Relaxed surfaces of La4GaTe3 (P2/c)

Miller indices refer to the conventional cell with roughly a = 7.9 Å, b = 9.1 Å, c = 7.9 Å, beta = 109.5°. A slab's termination, or an adsorbate's site, needn't be the most stable one. Unless it was free, the lattice is the bulk crystal's, which may come from another functional.

A (10-1) slab (4 Ga, 16 La and 12 Te atoms), relaxed in RPBE:
32
Lattice="9.2423 0 0 0 9.2298 0 0 0 25.6512" pbc="T T F"
Te 5.787 8.122 7.73
Te 1.177 3.493 7.787
Te 5.774 3.478 7.794
Ga 1.189 8.135 8.003
La 3.38 1.095 8.094
La 8.2 1.099 8.082
La 3.382 5.902 8.075
La 8.162 5.866 8.213
La 5.885 3.616 11.133
La 1.068 8.031 11.092
Te 3.494 1.207 11.234
Te 3.474 5.806 11.239
Ga 8.053 5.801 11.239
La 5.883 8.006 11.157
Te 8.07 1.198 11.264
La 1.074 3.583 11.264
Ga 1.19 3.536 14.413
Te 5.769 3.531 14.412
La 8.168 5.754 14.388
Te 1.172 8.139 14.387
Te 5.748 8.131 14.417
La 3.359 1.331 14.495
La 3.357 5.722 14.518
La 8.174 1.307 14.559
La 1.08 3.471 17.438
Ga 8.053 1.203 17.648
La 5.861 3.435 17.576
La 1.042 8.238 17.569
La 5.862 8.242 17.557
Te 3.456 1.216 17.922
Te 8.065 5.845 17.865
Te 3.468 5.86 17.857

A (10-1) slab with N added as an adsorbate (4 Ga, 16 La, 1 N and 12 Te atoms), relaxed in RPBE with the first 17 atoms held:
33
Lattice="0 9.2298 0 -9.2423 0 0 0 0 25.6512" pbc="T T F"
Te -8.065 3.493 6.537
Te -3.468 3.478 6.544
Te -3.456 8.122 6.48
La -5.862 1.095 6.844
La -1.042 1.099 6.832
La -5.861 5.902 6.825
Ga -8.053 8.135 6.753
La -1.08 5.866 6.963
La -8.174 8.031 9.842
La -3.357 3.616 9.883
La -3.359 8.006 9.907
Te -5.748 1.207 9.984
Te -1.172 1.198 10.014
La -8.168 3.583 10.014
Te -5.769 5.806 9.989
Ga -1.19 5.801 9.989
La -1.074 5.754 13.138
Te -8.027 8.138 13.093
Te -3.555 8.115 13.133
La -5.883 1.366 13.237
Ga -8.057 3.537 13.204
Te -3.456 3.54 13.198
La -5.89 5.712 13.248
La -1.1 1.228 13.505
N -1.12 9.209 15.579
La -8.022 3.678 16.244
La -8.367 8.485 16.295
La -3.146 8.478 16.289
La -3.485 3.683 16.383
Te -5.746 1.338 16.632
Te -5.751 6.066 16.574
Ga -1.171 1.721 16.684
Te -1.148 5.885 16.798

A (121) slab (6 Ga, 24 La and 18 Te atoms), relaxed in RPBE:
48
Lattice="13.0617 0 0 0.0761 13.0471 0 0 0 22.4929" pbc="T T F"
Te 3.271 1.574 7.774
Te 9.838 1.591 7.823
Te 0.032 4.842 7.784
Te 6.576 4.87 7.818
Te 3.311 8.121 7.865
Te 0.088 11.379 7.888
La 0.016 1.593 8.141
La 9.817 4.98 8.121
Ga 9.876 8.099 8.117
La 12.973 8.1 8.117
La 6.698 8.22 8.088
Ga 6.6 11.348 8.118
La 9.748 11.262 8.07
La 3.509 11.369 8.1
La 6.559 1.502 8.242
La 3.318 4.844 8.25
La 9.642 1.611 11.247
Te 13.052 1.569 11.248
La 6.458 4.725 11.242
La 0.215 4.817 11.245
Ga 3.295 4.806 11.222
Te 9.866 4.86 11.245
La 9.846 8.118 11.183
Te 3.336 11.364 11.233
Te 9.882 11.386 11.235
La 6.604 11.523 11.2
Ga 6.562 1.623 11.271
La 3.398 1.704 11.251
La 3.329 7.952 11.293
Te 0.051 8.089 11.258
Te 6.596 8.112 11.26
La 0.087 11.357 11.309
La 6.539 1.584 14.243
La 3.297 4.926 14.251
La 0.039 1.448 14.372
La 9.84 4.835 14.352
Ga 3.333 8.127 14.375
La 6.423 8.107 14.393
La 0.185 8.213 14.422
La 3.234 11.256 14.405
La 10.021 11.375 14.376
Ga 13.118 11.377 14.376
Te 9.845 8.096 14.604
Te 6.621 11.354 14.628
Te 3.281 1.558 14.675
Te 9.825 1.587 14.709
Te 13.08 4.837 14.67
Te 6.586 4.854 14.719

A (121) slab with N added as an adsorbate (6 Ga, 24 La, 1 N and 18 Te atoms), relaxed in RPBE with the first 30 atoms held:
49
Lattice="0.0761 13.0471 0 -13.0617 0 0 0 0 22.4929" pbc="T T F"
Te -9.791 1.574 6.524
Te -13.03 4.842 6.534
Te -3.223 1.591 6.573
Te -6.486 4.87 6.568
Te -9.751 8.121 6.615
Te -12.974 11.379 6.638
La -6.364 8.22 6.838
La -3.314 11.262 6.82
La -9.553 11.369 6.85
La -13.046 1.593 6.891
La -3.244 4.98 6.871
Ga -3.186 8.099 6.867
La -0.089 8.1 6.867
Ga -6.462 11.348 6.868
La -6.502 1.502 6.992
La -9.744 4.844 7
La -3.216 8.118 9.933
Ga -6.5 1.623 10.021
La -3.42 1.611 9.997
Te -0.01 1.569 9.998
La -9.664 1.704 10.001
La -6.603 4.725 9.992
La -12.847 4.817 9.995
Ga -9.767 4.806 9.972
Te -3.196 4.86 9.995
Te -13.011 8.089 10.008
Te -6.465 8.112 10.01
Te -9.726 11.364 9.983
Te -3.18 11.386 9.985
La -6.458 11.523 9.95
La -9.721 7.93 10.025
La -12.988 11.373 10.005
La -6.525 1.573 13.001
La -9.745 4.825 12.987
Ga -0.114 11.573 13.013
La -13.032 1.516 13.134
La -3.221 4.834 13.1
La -6.487 8.071 13.114
La -3.108 11.392 13.126
Ga -9.551 7.936 13.322
La -12.775 8.323 13.284
La -9.931 11.167 13.264
Te 0.012 4.862 13.406
Te -3.193 8.103 13.396
Te -6.458 11.344 13.37
Te -9.786 1.558 13.466
Te -3.257 1.604 13.46
Te -6.465 4.834 13.452
N -10.882 9.267 13.855

A (121) slab with N added as an adsorbate (6 Ga, 24 La, 1 N and 18 Te atoms), relaxed in RPBE with the first 30 atoms held:
49
Lattice="0.0761 13.0471 0 -13.0617 0 0 0 0 22.4929" pbc="T T F"
Te -9.791 1.574 6.524
Te -13.03 4.842 6.534
Te -3.223 1.591 6.573
Te -6.486 4.87 6.568
Te -9.751 8.121 6.615
Te -12.974 11.379 6.638
La -6.364 8.22 6.838
La -3.314 11.262 6.82
La -9.553 11.369 6.85
La -13.046 1.593 6.891
La -3.244 4.98 6.871
Ga -3.186 8.099 6.867
La -0.089 8.1 6.867
Ga -6.462 11.348 6.868
La -6.502 1.502 6.992
La -9.744 4.844 7
La -3.216 8.118 9.933
Ga -6.5 1.623 10.021
La -3.42 1.611 9.997
Te -0.01 1.569 9.998
La -9.664 1.704 10.001
La -6.603 4.725 9.992
La -12.847 4.817 9.995
Ga -9.767 4.806 9.972
Te -3.196 4.86 9.995
Te -13.011 8.089 10.008
Te -6.465 8.112 10.01
Te -9.726 11.364 9.983
Te -3.18 11.386 9.985
La -6.458 11.523 9.95
La -12.982 11.361 10.08
La -9.704 7.911 10.324
N -8.811 7.133 12.423
La -6.539 1.558 13.001
La -9.74 5.142 13.032
La 0.008 1.495 13.124
La -3.22 4.827 13.106
La -3.101 11.39 13.122
La -6.902 8.026 13.166
La -0.059 8.252 13.188
La -9.883 11.441 13.177
Ga -0.013 11.432 13.152
Te -3.351 8.092 13.346
Te -9.797 1.646 13.43
Te -3.256 1.587 13.446
Te -0.012 4.873 13.408
Te -6.501 11.35 13.358
Ga -10.08 8.37 13.476
Te -6.417 4.763 13.615
